Relaxed structures: F-43m AlP(110) on R-3 NaBiO3(0001)

5 cells of AlP(110) on 4 of NaBiO3(0001), with [001] along [1-210]; the film is strained by +2.1% and +0.1% in the plane and −0.7% along its normal. The learned potential PET-MAD placed the film on the substrate, for up to three pairs of terminations. DFT then relaxed up to 6 Å on each side of the interface, with the rest of the substrate held and the rest of the film rigid, and the same atoms of each slab alone.

The strained slab of F-43m AlP(110) alone (50 Al and 50 P atoms), relaxed in r2SCAN+rVV10:
100
Lattice="5.579 0 0 0 19.3263 0 0 0 30.72" pbc="T T F"
P 3.745 0.234 6.583
P 3.743 4.099 6.58
P 3.744 7.965 6.581
P 3.742 11.83 6.582
P 3.741 15.695 6.582
Al 4.856 2.169 7.183
Al 4.856 6.034 7.183
Al 4.856 9.9 7.185
Al 4.855 13.764 7.185
Al 4.856 17.628 7.184
Al 2.476 0.234 8.578
Al 2.474 4.099 8.576
Al 2.475 7.964 8.577
Al 2.473 11.83 8.577
Al 2.474 15.695 8.578
P 1.086 2.167 8.66
P 1.085 6.032 8.66
P 1.086 9.897 8.661
P 1.085 13.763 8.662
P 1.087 17.629 8.661
P 3.853 0.238 10.555
Al 5.251 2.17 10.59
P 3.851 4.102 10.553
Al 5.25 6.035 10.591
P 3.852 7.968 10.555
Al 5.25 9.9 10.591
P 3.851 11.833 10.553
Al 5.25 13.766 10.591
P 3.852 15.699 10.554
Al 5.251 17.631 10.59
Al 2.474 0.235 12.485
P 1.085 2.168 12.485
Al 2.474 4.1 12.485
P 1.085 6.033 12.485
Al 2.474 7.966 12.485
P 1.085 9.898 12.485
Al 2.474 11.831 12.485
P 1.085 13.764 12.485
Al 2.474 15.696 12.485
P 1.085 17.629 12.485
P 3.875 0.235 14.404
Al 5.264 2.168 14.403
P 3.875 4.101 14.404
Al 5.264 6.033 14.403
P 3.875 7.966 14.404
Al 5.264 9.898 14.403
P 3.875 11.831 14.404
Al 5.264 13.764 14.403
P 3.875 15.696 14.404
Al 5.264 17.629 14.403
Al 2.474 0.235 16.322
P 1.085 2.168 16.322
Al 2.474 4.1 16.322
P 1.085 6.033 16.322
Al 2.474 7.966 16.322
P 1.085 9.898 16.322
Al 2.474 11.831 16.322
P 1.085 13.764 16.322
Al 2.474 15.696 16.322
P 1.085 17.629 16.322
P 3.875 0.235 18.241
Al 5.264 2.168 18.241
P 3.875 4.101 18.241
Al 5.264 6.033 18.241
P 3.875 7.966 18.241
Al 5.264 9.898 18.241
P 3.875 11.831 18.241
Al 5.264 13.764 18.241
P 3.875 15.696 18.241
Al 5.264 17.629 18.241
Al 2.46 0.237 20.134
Al 2.46 4.103 20.134
Al 2.46 7.968 20.134
Al 2.46 11.833 20.134
Al 2.46 15.698 20.134
P 1.063 2.17 20.172
P 1.063 6.035 20.172
P 1.063 9.9 20.172
P 1.063 13.766 20.172
P 1.063 17.631 20.172
P 3.876 0.235 22.061
Al 5.261 2.167 22.145
P 3.876 4.1 22.061
Al 5.261 6.032 22.145
P 3.876 7.965 22.061
Al 5.261 9.897 22.145
P 3.876 11.831 22.061
Al 5.261 13.762 22.145
P 3.876 15.696 22.061
Al 5.261 17.628 22.145
Al 2.066 0.236 23.537
Al 2.066 4.101 23.537
Al 2.066 7.966 23.537
Al 2.066 11.832 23.537
Al 2.066 15.697 23.537
P 0.954 2.167 24.14
P 0.954 6.032 24.14
P 0.954 9.897 24.14
P 0.954 13.762 24.14
P 0.954 17.628 24.14
